Relaxed structures: I4/mmm WSi2(001) on I-42d CuAlS2(101)

9 cells of WSi2(001) on 3 of CuAlS2(101), with [100] along [1-3-1]; the film is strained by +3.2% and −2.9% in the plane and +0.1% along its normal. The learned potential PET-MAD placed the film on the substrate, for up to three pairs of terminations. DFT then relaxed up to 6 Å on each side of the interface, with the rest of the substrate held and the rest of the film rigid, and the same atoms of each slab alone.

The interface (24 Al, 24 Cu, 48 S, 54 Si and 27 W atoms), relaxed in r2SCAN+rVV10:
177
Lattice="7.9158 5.8518 0 -7.9158 5.8518 0 0 0 43.2" pbc="T T F"
S 1.328 1.626 6.759
S -1.311 7.478 6.759
S 3.966 7.478 6.759
S -3.97 5.178 7.691
S 1.307 5.178 7.691
S 6.584 5.178 7.691
Al -3.052 3.203 7.917
Al 2.225 3.203 7.917
Al -0.414 9.055 7.917
Al 0.011 0.973 8.397
Al -2.628 6.825 8.397
Al 2.65 6.825 8.397
S -1.227 2.791 9.101
S -3.866 8.643 9.101
S 1.412 8.643 9.101
Cu -5.121 4.574 9.56
Cu 0.156 4.574 9.56
Cu 5.434 4.574 9.56
S -6.626 6.269 10.214
S -1.349 6.269 10.214
S 3.929 6.269 10.214
Cu -2.68 2.208 10.763
Cu 2.597 2.208 10.763
Cu -0.042 8.059 10.763
S -3.945 4.004 11.44
S 1.332 4.004 11.44
S -1.307 9.855 11.44
Al -2.639 5.755 11.988
Al 2.639 5.755 11.988
Al 0 11.607 11.988
S -1.285 1.663 12.577
S -3.923 7.515 12.577
S 1.354 7.515 12.577
Al 0 3.424 13.165
Al -2.639 9.276 13.165
Al 2.639 9.276 13.165
S -6.597 5.169 13.723
S -1.319 5.169 13.723
S 3.958 5.169 13.723
Cu -5.277 6.945 14.343
Cu 0 6.945 14.343
Cu 5.277 6.945 14.343
S 1.285 2.853 14.932
S -1.354 8.705 14.932
S 3.923 8.705 14.932
Cu -2.639 4.614 15.521
Cu 2.639 4.614 15.521
Cu 0 10.466 15.521
S -3.958 6.39 16.14
S 1.319 6.39 16.14
S 6.597 6.39 16.14
Al 0 2.283 16.698
Al -2.639 8.134 16.698
Al 2.639 8.134 16.698
S -1.285 4.043 17.287
S 3.993 4.043 17.287
S 1.354 9.895 17.287
Al -5.277 5.803 17.876
Al 0 5.803 17.876
Al 5.277 5.803 17.876
S 1.319 1.696 18.433
S -1.319 7.548 18.433
S 3.958 7.548 18.433
Cu -2.639 3.472 19.053
Cu 2.639 3.472 19.053
Cu 0 9.324 19.053
S 1.286 5.236 19.642
S 6.574 5.215 19.625
S -3.953 5.255 19.612
Cu -0.027 1.152 20.208
Cu 2.632 7.001 20.229
Cu -2.553 6.973 20.322
S -1.306 2.939 20.838
S -3.976 8.722 20.829
S 1.294 8.758 20.835
Al -5.241 4.622 21.343
Al 5.293 4.6 21.373
Al 0 4.696 21.417
S -6.601 6.328 21.938
S 4.055 6.393 21.918
S -1.25 6.424 22.159
Al 2.564 2.259 22.527
Al -2.632 2.322 22.584
Al 0.087 8.188 22.68
S -3.834 4.189 23.04
S 1.395 4.128 23.123
S -1.399 9.854 23.18
Cu 0.283 11.354 23.832
Cu 3.081 5.647 23.89
S -1.056 1.69 24.077
S 1.811 7.662 24.067
S -4.017 7.482 24.217
Cu -2.171 5.724 24.401
Cu -5.455 4.256 24.706
Cu -0.268 3.92 24.753
Cu 4.743 3.874 24.779
Si 0.592 10.757 26.045
Si -2.924 4.173 26.132
Si 3.931 5.627 26.06
Si -0.441 5.937 26.103
Si -1.323 1.489 26.247
Si -4.858 6.721 26.206
Si 2.194 8.07 26.215
Si 1.391 3.461 26.321
Si -2.025 8.585 26.359
W 0.907 1.188 27.53
W 3.591 3.168 27.523
W -5.219 4.461 27.474
W 6.183 5.077 27.492
W 1.798 5.78 27.527
W -2.588 6.384 27.502
W 4.44 7.739 27.468
W 0.081 8.355 27.55
W -0.793 3.786 27.557
Si 4.015 5.444 28.736
Si 0.491 10.621 28.739
Si -1.286 1.513 28.801
Si 1.389 3.474 28.805
Si -3.021 4.132 28.752
Si -0.394 6.075 28.768
Si -4.783 6.744 28.787
Si 2.267 8.049 28.8
Si -2.151 8.672 28.809
Si 0.929 1.192 30.083
Si 3.572 3.161 30.085
Si -0.826 3.799 30.096
Si -5.226 4.462 30.079
Si 6.209 5.105 30.071
Si 1.817 5.756 30.084
Si -2.583 6.393 30.086
Si 4.449 7.705 30.08
Si 0.057 8.359 30.094
W -1.266 1.527 31.398
W 1.372 3.478 31.398
W -3.025 4.128 31.398
W 4.011 5.428 31.398
W -0.387 6.079 31.398
W -4.784 6.729 31.398
W 2.252 8.029 31.398
W -2.146 8.68 31.398
W 0.493 10.63 31.398
Si 0.932 1.201 32.688
Si 3.57 3.151 32.688
Si -0.827 3.801 32.688
Si -5.225 4.452 32.688
Si 6.209 5.102 32.688
Si 1.811 5.752 32.688
Si -2.587 6.402 32.688
Si 4.45 7.703 32.688
Si 0.052 8.353 32.688
Si -1.27 1.526 33.994
Si 1.369 3.477 33.994
Si -3.029 4.127 33.994
Si 4.007 5.428 33.994
Si -0.39 6.078 33.994
Si -4.788 6.728 33.994
Si 2.248 8.028 33.994
Si -2.15 8.678 33.994
Si 0.489 10.629 33.994
W 0.93 1.203 35.242
W 3.569 3.154 35.242
W -0.829 3.804 35.242
W -5.227 4.454 35.242
W 6.207 5.105 35.242
W 1.81 5.755 35.242
W -2.588 6.405 35.242
W 4.448 7.705 35.242
W 0.051 8.356 35.242
Si -1.272 1.53 36.522
Si 1.367 3.481 36.522
Si -3.031 4.131 36.522
Si 4.005 5.431 36.522
Si -0.392 6.082 36.522
Si -4.79 6.732 36.522
Si 2.246 8.032 36.522
Si -2.151 8.682 36.522
Si 0.487 10.633 36.522

The strained slab of I4/mmm WSi2(001) alone (54 Si and 27 W atoms), relaxed in r2SCAN+rVV10:
81
Lattice="7.9158 5.8518 0 -7.9158 5.8518 0 0 0 24" pbc="T T F"
Si -1.256 1.516 6.874
Si 1.383 3.466 6.874
Si -3.015 4.116 6.874
Si 4.021 5.417 6.874
Si -0.377 6.067 6.874
Si -4.774 6.717 6.874
Si 2.262 8.018 6.874
Si -2.136 8.668 6.874
Si 0.503 10.618 6.874
W 0.943 1.191 8.123
W 3.581 3.141 8.123
W -0.817 3.792 8.123
W -5.214 4.442 8.123
W 6.22 5.092 8.123
W 1.822 5.742 8.123
W -2.576 6.392 8.123
W 4.461 7.693 8.123
W 0.063 8.343 8.123
Si -1.256 1.516 9.393
Si 1.382 3.466 9.393
Si -3.015 4.117 9.393
Si 4.021 5.417 9.393
Si -0.377 6.067 9.393
Si -4.774 6.718 9.393
Si 2.262 8.018 9.393
Si -2.136 8.668 9.393
Si 0.503 10.619 9.393
Si 0.942 1.192 10.688
Si 3.581 3.142 10.688
Si -0.817 3.792 10.688
Si -5.215 4.443 10.688
Si 6.219 5.093 10.688
Si 1.821 5.743 10.688
Si -2.576 6.393 10.688
Si 4.46 7.694 10.688
Si 0.062 8.344 10.688
W -1.257 1.517 11.999
W 1.381 3.468 11.999
W -3.016 4.118 11.999
W 4.02 5.418 11.999
W -0.378 6.069 11.999
W -4.775 6.719 11.999
W 2.261 8.019 11.999
W -2.137 8.669 11.999
W 0.502 10.62 11.999
Si 0.941 1.191 13.289
Si 3.579 3.141 13.289
Si -0.818 3.791 13.289
Si -5.216 4.442 13.289
Si 6.218 5.092 13.289
Si 1.82 5.742 13.289
Si -2.577 6.392 13.289
Si 4.459 7.693 13.289
Si 0.061 8.343 13.289
Si -1.261 1.516 14.595
Si 1.378 3.467 14.595
Si -3.02 4.117 14.595
Si 4.016 5.418 14.595
Si -0.381 6.068 14.595
Si -4.779 6.718 14.595
Si 2.257 8.018 14.595
Si -2.14 8.668 14.595
Si 0.498 10.619 14.595
W 0.939 1.193 15.842
W 3.578 3.144 15.842
W -0.82 3.794 15.842
W -5.217 4.444 15.842
W 6.216 5.095 15.842
W 1.819 5.745 15.842
W -2.579 6.395 15.842
W 4.457 7.695 15.842
W 0.06 8.346 15.842
Si -1.263 1.52 17.123
Si 1.376 3.471 17.123
Si -3.022 4.121 17.123
Si 4.015 5.421 17.123
Si -0.383 6.072 17.123
Si -4.781 6.722 17.123
Si 2.255 8.022 17.123
Si -2.142 8.672 17.123
Si 0.496 10.623 17.123

The interface (24 Al, 24 Cu, 48 S, 54 Si and 27 W atoms), relaxed in r2SCAN+rVV10:
177
Lattice="7.9158 5.8518 0 -7.9158 5.8518 0 0 0 43.2" pbc="T T F"
S -1.652 3.98 6.611
S 3.625 3.98 6.611
S 0.986 9.832 6.611
Cu -0.097 2.683 7.221
Cu -2.736 8.535 7.221
Cu 2.542 8.535 7.221
Cu -5.603 5.254 7.849
Cu -0.326 5.254 7.849
Cu 4.951 5.254 7.849
S 1.429 1.525 8.15
S -1.209 7.377 8.15
S 4.068 7.377 8.15
Al -2.554 3.387 8.553
Al 2.724 3.387 8.553
Al 0.085 9.239 8.553
S -3.888 5.112 9.267
S 1.389 5.112 9.267
S 6.666 5.112 9.267
Al -0.009 1.062 9.849
Al -2.648 6.914 9.849
Al 2.629 6.914 9.849
S -1.331 2.801 10.406
S -3.969 8.653 10.406
S 1.308 8.653 10.406
Cu -5.279 4.571 11.01
Cu -0.001 4.571 11.01
Cu 5.276 4.571 11.01
S -6.631 6.326 11.605
S -1.354 6.326 11.605
S 3.923 6.326 11.605
Cu -2.639 2.234 12.194
Cu 2.639 2.234 12.194
Cu 0 8.086 12.194
S -3.958 4.01 12.814
S 1.319 4.01 12.814
S -1.319 9.862 12.814
Al -2.639 5.755 13.371
Al 2.639 5.755 13.371
Al 0 11.607 13.371
S -1.285 1.663 13.96
S -3.923 7.515 13.96
S 1.354 7.515 13.96
Al 0 3.424 14.549
Al -2.639 9.276 14.549
Al 2.639 9.276 14.549
S -6.597 5.169 15.107
S -1.319 5.169 15.107
S 3.958 5.169 15.107
Cu -5.277 6.945 15.727
Cu 0 6.945 15.727
Cu 5.277 6.945 15.727
S 1.285 2.853 16.315
S -1.354 8.705 16.315
S 3.923 8.705 16.315
Cu -2.639 4.614 16.904
Cu 2.639 4.614 16.904
Cu 0 10.466 16.904
S -3.958 6.39 17.524
S 1.319 6.39 17.524
S 6.597 6.39 17.524
Al 0 2.283 18.082
Al -2.639 8.134 18.082
Al 2.639 8.134 18.082
S -1.285 4.043 18.671
S 3.993 4.043 18.671
S 1.354 9.895 18.671
Al -5.271 5.809 19.258
Al -0.004 5.805 19.263
Al 5.274 5.798 19.251
S 1.314 1.697 19.81
S 3.929 7.512 19.828
S -1.343 7.523 19.857
Cu -2.685 3.455 20.391
Cu 2.623 3.48 20.427
Cu -0.021 9.309 20.421
S 6.519 5.196 21.019
S -3.957 5.258 21.007
S 1.198 5.186 21.068
Cu -0.058 1.118 21.543
Cu 2.661 6.878 21.634
Cu -2.549 6.974 21.779
S 1.368 8.699 22.146
S -1.433 2.829 22.205
S -3.96 8.745 22.188
Al -5.365 4.682 22.677
Al -0.228 4.655 22.76
Al 5.214 4.67 22.801
S -6.662 6.358 23.293
S 3.853 6.301 23.497
S -1.224 6.492 23.663
Al 2.597 2.189 23.884
Al -2.705 2.194 23.999
Al 0.291 8.202 24.071
S -3.782 4.218 24.251
S 1.178 3.947 24.364
S -1.106 10.002 24.367
Si -3.971 8.103 25.865
Si -2.123 1.851 26.342
Si 1.385 8.206 26.302
Si 0.41 3.619 26.449
Si -4.038 4.284 26.441
Si -5.831 6.816 26.401
Si -1.288 6.336 26.484
Si -0.554 10.692 26.469
Si 3.142 5.634 26.554
W -0.022 1.394 27.72
W -1.751 4.037 27.72
W -6.202 4.621 27.705
W 0.899 5.935 27.731
W -3.505 6.531 27.741
W 3.509 7.916 27.712
W 2.62 3.374 27.775
W 5.311 5.431 27.8
W -0.806 8.519 27.804
Si -3.037 8.92 28.91
Si -2.2 1.754 29.001
Si 0.435 3.663 29.023
Si -3.973 4.317 29.019
Si 3.087 5.614 29.04
Si -1.311 6.293 29.025
Si -5.718 6.93 28.985
Si 1.323 8.222 29.002
Si -0.444 10.816 29.034
Si 0.003 1.4 30.309
Si 2.662 3.337 30.308
Si -1.757 4.01 30.315
Si -6.161 4.657 30.309
Si 5.288 5.312 30.318
Si 0.885 5.951 30.32
Si -3.516 6.619 30.314
Si 3.52 7.909 30.317
Si -0.879 8.561 30.314
W -2.193 1.732 31.627
W 0.446 3.683 31.627
W -3.952 4.333 31.627
W 3.084 5.633 31.627
W -1.313 6.284 31.627
W -5.711 6.934 31.627
W 1.325 8.234 31.627
W -3.072 8.884 31.627
W -0.434 10.835 31.627
Si 0.005 1.405 32.917
Si 2.644 3.356 32.917
Si -1.754 4.006 32.917
Si -6.152 4.656 32.917
Si 5.282 5.307 32.917
Si 0.885 5.957 32.917
Si -3.513 6.607 32.917
Si 3.523 7.907 32.917
Si -0.875 8.558 32.917
Si -2.197 1.731 34.222
Si 0.442 3.682 34.222
Si -3.956 4.332 34.222
Si 3.081 5.632 34.222
Si -1.317 6.283 34.222
Si -5.715 6.933 34.222
Si 1.321 8.233 34.222
Si -3.076 8.883 34.222
Si -0.438 10.834 34.222
W 0.004 1.408 35.47
W 2.642 3.359 35.47
W -1.755 4.009 35.47
W -6.153 4.659 35.47
W 5.281 5.309 35.47
W 0.883 5.96 35.47
W -3.514 6.61 35.47
W 3.522 7.91 35.47
W -0.876 8.56 35.47
Si -2.198 1.735 36.751
Si 0.44 3.686 36.751
Si -3.957 4.336 36.751
Si 3.079 5.636 36.751
Si -1.319 6.287 36.751
Si -5.716 6.937 36.751
Si 1.32 8.237 36.751
Si -3.078 8.887 36.751
Si -0.439 10.838 36.751
